Relaxed structures: Pm-3m MgAu(100) on Fm-3m MgO(100)

4 cells of MgAu(100) on 5 of MgO(100), with [001] along [01-3]; the film is strained by +1.7% and +1.7% in the plane and −2.3% along its normal. The learned potential PET-MAD placed the film on the substrate, for up to three pairs of terminations. DFT then relaxed up to 6 Å on each side of the interface, with the rest of the substrate held and the rest of the film rigid, and the same atoms of each slab alone.

The interface (16 Au, 61 Mg and 45 O atoms), relaxed in r2SCAN+rVV10:
122
Lattice="2.9591 5.9181 0 -5.9181 2.9591 0 0 0 44.8" pbc="T T F"
O -1.482 1.479 7.167
Mg -2.962 2.959 7.183
Mg -0.003 2.959 7.183
O -4.441 4.438 7.167
O -1.482 4.438 7.167
O 1.477 4.438 7.167
Mg -2.962 5.918 7.183
Mg -0.003 5.918 7.183
Mg 2.956 5.918 7.183
O -1.482 7.397 7.167
Mg -1.482 1.479 9.271
O -2.962 2.958 9.29
O -0.003 2.959 9.29
Mg -4.441 4.439 9.271
Mg -1.482 4.439 9.271
Mg 1.477 4.439 9.271
O -2.962 5.918 9.29
O -0.003 5.918 9.29
O 2.956 5.918 9.29
Mg -1.482 7.397 9.271
O -1.481 1.479 11.383
Mg -2.961 2.959 11.366
Mg -0.002 2.959 11.366
O -4.44 4.438 11.383
O -1.481 4.438 11.383
O 1.478 4.438 11.383
Mg -2.961 5.918 11.366
Mg -0.002 5.918 11.366
Mg 2.957 5.918 11.366
O -1.481 7.397 11.383
O 0 0 13.466
Mg -1.48 1.48 13.466
O -2.959 2.959 13.466
O 0 2.959 13.466
Mg -4.439 4.439 13.466
Mg -1.48 4.439 13.466
Mg 1.48 4.439 13.466
O -2.959 5.918 13.466
O 0 5.918 13.466
Mg -1.48 7.398 13.466
Mg 0 0 15.558
O -1.48 1.48 15.558
Mg -2.959 2.959 15.558
Mg 0 2.959 15.558
O -4.439 4.439 15.558
O -1.48 4.439 15.558
O 1.48 4.439 15.558
Mg -2.959 5.918 15.558
Mg 0 5.918 15.558
O -1.48 7.398 15.558
O 0 0 17.651
Mg -1.48 1.48 17.651
O -2.959 2.959 17.651
O 0 2.959 17.651
Mg -4.439 4.439 17.651
Mg -1.48 4.439 17.651
Mg 1.48 4.439 17.651
O -2.959 5.918 17.651
O 0 5.918 17.651
Mg -1.48 7.398 17.651
Mg -5.917 2.959 19.75
Mg -2.958 2.958 19.75
Mg -2.959 5.919 19.75
Mg 0 5.918 19.75
O -1.479 7.398 19.748
O -1.479 1.478 19.75
Mg 0 2.959 19.751
O -4.437 4.439 19.75
O -1.48 4.438 19.75
O 1.48 4.44 19.75
O 0.001 2.96 21.849
Mg -1.479 7.398 21.846
Mg -1.48 1.477 21.852
O -2.962 2.954 21.854
Mg -4.436 4.438 21.851
Mg -1.481 4.44 21.852
Mg 1.481 4.441 21.852
O -2.954 5.924 21.854
O -0.005 5.922 21.854
O -2.953 8.873 21.854
O -1.485 1.478 23.949
Mg 0 2.961 23.948
O -4.436 4.433 23.95
Mg -0.004 0.018 23.963
Mg -2.941 2.963 23.962
O -1.48 4.446 23.952
O 1.487 4.441 23.952
Mg -2.974 5.912 23.965
Mg 0.006 5.902 23.963
O -1.479 7.396 24.019
Au -1.482 7.407 26.607
Au -3.021 4.366 26.726
Au 1.513 5.874 26.722
Au 0.03 2.87 26.835
Mg -0.767 5.155 28.098
Mg -2.244 2.152 28.156
Mg -5.17 3.605 28.217
Mg -3.655 6.631 28.159
Au 0.001 2.922 29.848
Au -2.944 4.397 29.844
Au 1.446 5.858 29.846
Au -1.461 7.316 29.841
Mg -2.215 2.17 31.403
Mg -5.18 3.643 31.396
Mg -0.741 5.118 31.414
Mg -3.697 6.607 31.403
Au 0.002 2.905 33.018
Au -2.957 4.385 33.018
Au 1.481 5.864 33.018
Au -1.478 7.344 33.018
Mg -2.218 2.166 34.579
Mg -5.177 3.646 34.579
Mg -0.739 5.125 34.579
Mg -3.698 6.605 34.579
Au 0.001 2.904 36.25
Au -2.958 4.384 36.25
Au 1.48 5.864 36.25
Au -1.479 7.343 36.25
Mg -2.22 2.166 37.673
Mg -5.179 3.645 37.673
Mg -0.741 5.125 37.673
Mg -3.7 6.604 37.673

The strained slab of Pm-3m MgAu(100) alone (16 Au and 16 Mg atoms), relaxed in r2SCAN+rVV10:
32
Lattice="2.9591 5.9181 0 -5.9181 2.9591 0 0 0 24" pbc="T T F"
Au 0.07 2.727 6.539
Au -3.128 4.323 6.542
Au 1.669 5.922 6.535
Au -1.525 7.524 6.539
Mg -0.731 5.128 7.723
Mg -2.206 2.163 7.948
Mg -3.686 6.607 7.947
Mg -5.172 3.648 8.164
Au -0.021 3.004 9.636
Au -2.861 4.41 9.634
Au 1.4 5.829 9.635
Au -1.441 7.266 9.634
Mg -2.208 2.165 11.193
Mg -5.17 3.651 11.188
Mg -0.733 5.131 11.247
Mg -3.686 6.604 11.193
Au 0.01 2.906 12.81
Au -2.949 4.386 12.81
Au 1.489 5.865 12.81
Au -1.47 7.345 12.81
Mg -2.21 2.167 14.37
Mg -5.169 3.647 14.37
Mg -0.73 5.127 14.37
Mg -3.69 6.606 14.37
Au 0.009 2.905 16.041
Au -2.95 4.385 16.041
Au 1.488 5.864 16.041
Au -1.471 7.344 16.041
Mg -2.212 2.167 17.465
Mg -5.171 3.646 17.465
Mg -0.732 5.126 17.465
Mg -3.692 6.605 17.465

The interface (16 Au, 61 Mg and 45 O atoms), relaxed in r2SCAN+rVV10:
122
Lattice="2.9591 5.9181 0 -5.9181 2.9591 0 0 0 44.8" pbc="T T F"
O -1.482 1.479 7.118
Mg -2.962 2.959 7.134
Mg -0.003 2.959 7.134
O -4.441 4.438 7.118
O -1.482 4.438 7.118
O 1.477 4.438 7.118
Mg -2.962 5.918 7.134
Mg -0.003 5.918 7.134
Mg 2.956 5.918 7.134
O -1.482 7.397 7.118
Mg -1.482 1.479 9.222
O -2.962 2.958 9.241
O -0.003 2.959 9.241
Mg -4.441 4.439 9.222
Mg -1.482 4.439 9.222
Mg 1.477 4.439 9.222
O -2.962 5.918 9.241
O -0.003 5.918 9.241
O 2.956 5.918 9.241
Mg -1.482 7.397 9.222
O -1.481 1.479 11.334
Mg -2.961 2.959 11.316
Mg -0.002 2.959 11.316
O -4.44 4.438 11.334
O -1.481 4.438 11.334
O 1.478 4.438 11.334
Mg -2.961 5.918 11.316
Mg -0.002 5.918 11.316
Mg 2.957 5.918 11.316
O -1.481 7.397 11.334
O 0 0 13.416
Mg -1.48 1.48 13.416
O -2.959 2.959 13.416
O 0 2.959 13.416
Mg -4.439 4.439 13.416
Mg -1.48 4.439 13.416
Mg 1.48 4.439 13.416
O -2.959 5.918 13.416
O 0 5.918 13.416
Mg -1.48 7.398 13.416
Mg 0 0 15.509
O -1.48 1.48 15.509
Mg -2.959 2.959 15.509
Mg 0 2.959 15.509
O -4.439 4.439 15.509
O -1.48 4.439 15.509
O 1.48 4.439 15.509
Mg -2.959 5.918 15.509
Mg 0 5.918 15.509
O -1.48 7.398 15.509
O 0 0 17.601
Mg -1.48 1.48 17.601
O -2.959 2.959 17.601
O 0 2.959 17.601
Mg -4.439 4.439 17.601
Mg -1.48 4.439 17.601
Mg 1.48 4.439 17.601
O -2.959 5.918 17.601
O 0 5.918 17.601
Mg -1.48 7.398 17.601
Mg -0.002 0.001 19.698
O -1.48 1.484 19.7
Mg -2.96 2.958 19.698
Mg 0.001 2.961 19.698
O -4.439 4.439 19.689
O -1.479 4.435 19.7
O 1.484 4.439 19.7
Mg -2.957 5.918 19.698
Mg 0 5.918 19.702
O -1.483 7.398 19.7
Mg -1.479 1.487 21.803
O 0.019 2.945 21.803
O -5.902 2.979 21.802
O -2.978 2.976 21.803
Mg -4.438 4.44 21.766
Mg -1.481 4.433 21.803
Mg 1.486 4.438 21.803
O -2.975 5.9 21.803
O 0 5.918 21.778
Mg -1.485 7.399 21.803
O -1.478 1.489 23.87
Mg -2.957 2.925 23.918
Mg -0.005 2.996 23.915
O -1.482 4.431 23.873
O 1.489 4.437 23.872
Mg -2.923 5.923 23.919
Mg 0.001 5.919 23.861
Mg 2.924 5.917 23.915
O -1.488 7.401 23.871
O -4.44 4.442 24.219
Mg -4.451 4.454 26.435
Mg -1.487 2.985 26.874
Mg -2.978 7.424 26.874
Mg -0.015 5.945 27.055
Au -0.633 0.799 28.22
Au -3.745 2.366 28.212
Au 0.761 3.602 28.217
Au -2.359 5.169 28.204
Mg -1.494 2.988 29.93
Mg -0.013 5.944 29.942
Mg -2.969 7.421 29.929
Mg -4.448 4.464 29.956
Au -0.753 0.765 31.518
Au -3.709 2.243 31.521
Au 0.727 3.727 31.519
Au -2.228 5.207 31.524
Mg -1.491 2.985 33.125
Mg -4.45 4.465 33.125
Mg -0.012 5.944 33.125
Mg -2.971 7.424 33.125
Au -0.75 0.767 34.687
Au -3.709 2.247 34.687
Au 0.729 3.726 34.687
Au -2.23 5.206 34.687
Mg -1.493 2.983 36.376
Mg -4.452 4.463 36.376
Mg -0.013 5.942 36.376
Mg -2.973 7.422 36.376
Au -0.753 0.762 37.783
Au -3.712 2.241 37.783
Au 0.727 3.721 37.783
Au -2.232 5.2 37.783

The strained slab of Pm-3m MgAu(100) alone (16 Au and 16 Mg atoms), relaxed in r2SCAN+rVV10:
32
Lattice="2.9591 5.9181 0 -5.9181 2.9591 0 0 0 24" pbc="T T F"
Mg -1.488 2.992 6.516
Mg -4.455 4.465 6.515
Mg -0.016 5.945 6.516
Mg -2.968 7.432 6.516
Au -0.758 0.771 7.948
Au -3.705 2.249 7.946
Au 0.734 3.728 7.947
Au -2.238 5.209 7.944
Mg -1.49 2.992 9.621
Mg -4.452 4.466 9.622
Mg -0.016 5.946 9.62
Mg -2.969 7.429 9.621
Au -0.755 0.769 11.205
Au -3.709 2.248 11.206
Au 0.729 3.729 11.205
Au -2.233 5.209 11.207
Mg -1.492 2.989 12.802
Mg -4.451 4.468 12.802
Mg -0.012 5.948 12.802
Mg -2.971 7.427 12.802
Au -0.751 0.771 14.364
Au -3.71 2.25 14.364
Au 0.728 3.73 14.364
Au -2.231 5.209 14.364
Mg -1.494 2.986 16.053
Mg -4.453 4.466 16.053
Mg -0.014 5.945 16.053
Mg -2.973 7.425 16.053
Au -0.754 0.765 17.46
Au -3.713 2.245 17.46
Au 0.726 3.724 17.46
Au -2.233 5.204 17.46
